Relaxed point defects in SiO2 (Pm-3m)

Each is one defect in a periodic cell, named by the atoms that it adds and removes. Nearby atoms may have rearranged, and its site needn't be the most stable one. Unless it was free, the lattice is the bulk crystal's, which may come from another functional.

S in place of one Si atom (O48SSi23, charge +2), loosely relaxed in HSE06:
72
Lattice="11.9094 0 0 0 11.9094 0 0 0 11.9094" pbc="T T T"
O 2.537 5.933 0.011
O 9.378 5.933 0.012
Si 2.185 7.504 0.043
Si 9.729 7.504 0.043
O 5.956 9.351 0.002
Si 4.391 9.719 0.016
Si 7.522 9.718 0.016
O 3.519 8.379 0.065
O 8.394 8.378 0.065
O 4.085 1.342 1.281
O 7.827 1.343 1.28
O 1.325 3.974 1.321
O 10.585 3.972 1.323
O 4.06 10.603 1.339
O 7.852 10.604 1.339
O 1.321 7.773 1.39
O 10.591 7.775 1.39
Si 4.415 0.034 2.148
Si 7.497 0.035 2.148
Si 0.001 4.375 2.104
Si 0.002 7.446 2.24
O 5.956 0.029 2.622
O 0.001 5.859 2.676
O 3.46 0.126 3.461
O 8.452 0.129 3.461
O 0.001 3.36 3.569
O 0.002 8.328 3.584
O 1.279 10.62 4.016
O 10.63 10.616 4.019
O 1.204 1.38 4.096
O 10.713 1.377 4.095
S 0.003 2.161 4.395
Si 0.001 9.682 4.41
Si 2.227 11.83 4.399
Si 9.685 11.83 4.399
O 0 2.591 5.796
O 2.56 0.032 5.936
O 9.352 0.036 5.935
O 0.003 9.373 5.975
Si 2.209 0.006 7.522
Si 9.705 0.006 7.522
Si 0.002 9.742 7.549
Si 0.002 2.203 7.564
O 1.337 1.371 7.741
O 10.576 1.37 7.743
O 1.309 10.638 7.863
O 10.604 10.638 7.861
O 0.002 3.595 8.303
O 3.542 0.006 8.37
O 8.372 0.006 8.37
O 0.002 8.424 8.433
O 0.002 5.986 9.352
O 5.957 11.871 9.357
Si 0.002 4.429 9.712
Si 4.396 11.884 9.736
Si 7.518 11.884 9.736
Si 0.002 7.547 9.777
O 4.021 1.31 10.559
O 7.892 1.311 10.558
O 1.306 4.021 10.572
O 10.61 4.019 10.575
O 1.314 7.886 10.649
O 10.599 7.886 10.65
O 4.014 10.58 10.607
O 7.899 10.58 10.607
O 5.957 2.588 11.825
Si 4.405 2.191 11.853
Si 7.508 2.192 11.851
O 3.526 3.523 11.883
O 8.387 3.523 11.88
Si 2.191 4.375 11.88
Si 9.724 4.374 11.88

S in place of one Si atom (O48SSi23, charge +1, atomic moments summing to 0.8 μB), loosely relaxed in HSE06:
72
Lattice="11.9094 0 0 0 11.9094 0 0 0 11.9094" pbc="T T T"
O 3.514 3.521 -0.001
O 8.448 3.513 0.049
Si 9.756 7.522 0.046
Si 9.775 4.387 0.093
O 9.389 5.949 0.12
O 8.434 8.423 0.059
Si 7.521 9.739 0.063
O 1.283 4.007 1.217
O 4.215 1.336 1.275
O 7.698 1.319 1.274
O 1.373 7.869 1.295
O 10.656 7.885 1.342
O 4.129 10.609 1.328
O 7.786 10.587 1.422
O 10.588 3.991 1.462
Si 4.433 0.031 2.187
Si 7.481 0.043 2.225
Si 0.063 4.401 2.175
Si 0.075 7.521 2.176
O 0.075 5.949 2.566
O 5.95 0.011 2.766
O 3.376 0.116 3.41
O 8.537 0.219 3.445
O 0.136 8.353 3.542
O 0.278 3.61 3.642
O 10.428 10.365 3.993
O 1.114 10.764 3.978
O 1.261 1.515 4.091
Si 2.113 0.036 4.361
S 11.848 2.205 4.369
Si 11.858 9.696 4.375
Si 9.671 11.699 4.474
O 10.945 0.874 4.673
O 0.019 2.748 5.783
O 2.548 0.017 5.894
O 0.014 9.377 5.944
O 9.09 11.6 5.963
Si 11.813 2.181 7.418
O 10.452 1.357 7.496
Si 0.028 9.731 7.518
Si 9.655 11.843 7.463
Si 2.172 11.906 7.474
O 1.199 1.286 7.681
O 1.383 10.555 7.842
O 10.673 10.669 7.875
O 3.493 0.083 8.363
O 11.802 3.469 8.352
O 11.882 8.387 8.375
O 8.414 11.886 8.445
O 11.873 5.93 9.261
O 5.959 11.903 9.321
Si 4.393 0.032 9.701
Si 0 4.382 9.696
Si 11.891 7.486 9.7
Si 7.512 0.019 9.762
O 1.381 4.058 10.472
O 4.067 1.363 10.552
O 7.856 1.382 10.554
O 1.312 7.811 10.555
O 10.589 7.806 10.601
O 4.045 10.64 10.593
O 10.694 4.059 10.711
O 7.873 10.667 10.699
O 5.969 2.724 11.796
Si 2.192 4.394 11.833
Si 4.443 2.229 11.858
Si 7.496 2.235 11.872
O 2.582 5.951 11.894
Si 2.206 7.518 11.866
O 3.524 8.418 11.864
O 5.968 9.319 11.884
Si 4.415 9.746 11.891

S in place of one Si atom (O48SSi23), relaxed in HSE06:
72
Lattice="11.9094 0 0 0 11.9094 0 0 0 11.9094" pbc="T T T"
Si 7.522 2.22 0.013
O 8.519 3.466 0.103
Si 9.834 4.372 0.139
Si 9.741 7.506 0.053
O 8.405 8.4 0.056
Si 7.495 9.726 0.095
O 9.393 5.929 0.165
O 1.329 4.02 1.175
O 7.709 1.256 1.291
O 4.218 1.375 1.282
O 1.369 7.944 1.25
O 10.656 7.921 1.319
O 4.122 10.652 1.305
O 10.667 3.99 1.486
O 7.742 10.53 1.478
Si 0.087 7.554 2.145
Si 4.41 0.061 2.203
Si 0.154 4.405 2.211
Si 7.488 0.005 2.286
O 0.13 5.984 2.478
O 5.931 0.021 2.788
O 3.33 0.131 3.401
O 8.555 0.16 3.486
O 0.149 8.35 3.526
O 0.436 3.697 3.651
O 1.096 10.745 3.947
O 1.204 1.523 4.036
O 10.342 10.223 4.061
Si 2.022 0.085 4.331
S 11.747 2.254 4.278
Si 11.838 9.689 4.375
Si 9.702 11.64 4.557
O 10.997 0.639 4.875
O 11.899 2.765 5.758
O 2.503 0.039 5.868
O 0.073 9.342 5.942
O 8.967 11.527 6.007
Si 11.759 2.187 7.341
Si 2.144 0.023 7.449
Si 9.64 11.854 7.443
O 10.369 1.403 7.514
Si 0.053 9.751 7.497
O 1.127 1.266 7.677
O 1.425 10.542 7.845
O 10.722 10.721 7.825
O 11.785 3.456 8.337
O 3.472 0.161 8.352
O 11.851 8.421 8.382
O 8.453 11.843 8.506
O 11.842 5.929 9.203
O 5.967 11.893 9.276
Si 4.403 0.075 9.67
Si 0.001 4.381 9.661
Si 11.853 7.477 9.675
Si 7.507 0.017 9.778
O 1.407 4.116 10.429
O 4.16 1.405 10.549
O 1.28 7.789 10.526
O 7.809 1.395 10.566
O 10.547 7.769 10.584
O 4.043 10.689 10.57
O 10.724 4.077 10.724
O 7.842 10.688 10.757
Si 2.216 4.429 11.801
Si 2.192 7.546 11.834
O 3.497 8.468 11.8
Si 4.482 2.27 11.873
O 6.01 2.777 11.88
O 3.557 3.569 11.854
O 2.61 5.989 11.881
O 5.939 9.312 11.879
Si 4.398 9.788 11.87

S in place of one Si atom (O48SSi23, charge -1, atomic moments summing to 0.8 μB), loosely relaxed in HSE06:
72
Lattice="11.9094 0 0 0 11.9094 0 0 0 11.9094" pbc="T T T"
O 3.493 3.487 0.049
O 2.594 5.94 0.027
Si 7.541 9.743 0.031
Si 4.429 2.191 0.077
O 5.963 2.704 0.069
O 8.444 3.532 0.059
Si 9.78 4.421 0.119
O 9.367 5.988 0.147
O 1.356 8.012 1.14
O 7.83 1.225 1.204
O 1.269 4.037 1.282
O 10.632 8.046 1.273
O 4.191 10.576 1.267
O 4.167 1.294 1.385
O 7.857 10.496 1.424
O 10.59 4.056 1.471
Si 0.082 7.673 2.074
Si 0.05 4.503 2.243
Si 4.465 11.853 2.238
Si 7.578 11.891 2.211
O 0.068 6.102 2.349
O 6.03 11.888 2.672
O 8.573 0.149 3.454
O 0.2 8.451 3.457
O 3.556 11.725 3.525
O 0.155 3.965 3.751
O 1.156 10.825 3.981
O 1.664 1.597 4.133
O 10.406 10.289 4.065
S 11.449 2.471 4.329
Si 2.185 0.141 4.373
Si 0.009 9.778 4.358
Si 9.7 11.673 4.56
O 10.868 0.78 4.91
O 11.757 2.882 5.838
O 0.108 9.345 5.919
O 2.636 11.743 5.935
O 8.937 11.491 5.997
Si 11.749 2.161 7.326
Si 9.621 11.81 7.43
Si 2.142 11.892 7.442
Si 0.038 9.722 7.478
O 1.14 1.251 7.587
O 10.39 1.327 7.573
O 10.639 10.61 7.811
O 1.355 10.552 7.919
O 11.879 8.351 8.319
O 3.407 0.157 8.435
O 11.796 3.371 8.407
O 8.406 11.856 8.467
O 0.003 5.869 9.158
O 5.923 0.022 9.252
Si 0.035 7.419 9.614
Si 4.371 0.045 9.706
Si 7.465 0.077 9.733
Si 0.001 4.337 9.684
O 1.401 7.721 10.429
O 7.747 1.474 10.495
O 1.364 4.07 10.524
O 4.091 10.595 10.539
O 10.67 7.712 10.563
O 4.131 1.323 10.658
O 10.667 4.131 10.704
O 7.803 10.766 10.729
Si 2.233 7.508 11.798
O 3.586 8.365 11.783
O 8.461 8.439 11.788
O 6.004 9.263 11.848
Si 4.454 9.713 11.846
Si 7.505 2.233 11.9
Si 2.167 4.379 11.903
Si 9.786 7.544 11.903

S in place of one Si atom (O48SSi23, charge -2), loosely relaxed in HSE06:
72
Lattice="11.9094 0 0 0 11.9094 0 0 0 11.9094" pbc="T T T"
O 5.955 2.586 0.046
Si 2.18 4.388 0.017
Si 9.73 4.387 0.018
Si 4.382 9.702 0.033
Si 7.526 9.701 0.033
Si 4.398 2.117 0.062
Si 7.512 2.116 0.064
O 3.464 3.425 0.077
O 8.447 3.424 0.079
O 5.954 9.322 0.125
O 1.314 7.706 1.267
O 10.594 7.706 1.268
O 3.912 10.518 1.336
O 7.995 10.517 1.337
O 4.118 1.217 1.366
O 7.789 1.215 1.367
O 1.308 4.26 1.359
O 10.604 4.26 1.359
Si -0.001 7.542 2.208
Si 4.378 11.787 2.248
Si 7.53 11.786 2.25
Si 0.001 4.459 2.301
O 5.953 11.641 2.483
O 0 6.028 2.817
O 0 8.721 3.303
S 0.004 1.799 3.362
O 1.907 1.628 3.565
O 9.997 1.629 3.566
O 0.003 3.455 3.575
O 3.691 11.728 3.68
O 8.216 11.723 3.682
O 1.306 10.9 4.154
O 10.603 10.901 4.154
Si -0.001 9.989 4.345
Si 2.277 0.307 4.377
Si 9.63 0.309 4.376
O 0 9.282 5.819
O 2.591 0.366 5.985
O 9.319 0.365 5.985
O 0.002 1.823 6.138
Si 0 9.76 7.367
Si 2.161 0.108 7.52
Si 9.749 0.108 7.519
O 1.342 10.607 7.647
O 10.569 10.607 7.647
Si 0.001 1.995 7.663
O 1.349 1.256 8.307
O 10.561 1.257 8.306
O 0 8.447 8.335
O 0.001 3.482 8.382
O 3.536 11.826 8.375
O 8.376 11.826 8.377
O 0 5.944 9.269
O 5.956 11.901 9.297
Si -0.001 7.515 9.645
Si 0 4.367 9.693
Si 4.398 11.882 9.711
Si 7.513 11.881 9.712
O 1.319 7.824 10.54
O 10.59 7.824 10.541
O 4.087 1.275 10.623
O 7.824 1.275 10.625
O 1.304 4.065 10.614
O 10.606 4.064 10.613
O 4.116 10.556 10.602
O 7.793 10.555 10.603
O 2.698 5.922 11.797
O 9.212 5.92 11.797
Si 2.197 7.454 11.85
Si 9.712 7.453 11.85
O 8.384 8.349 11.868
O 3.523 8.351 11.868
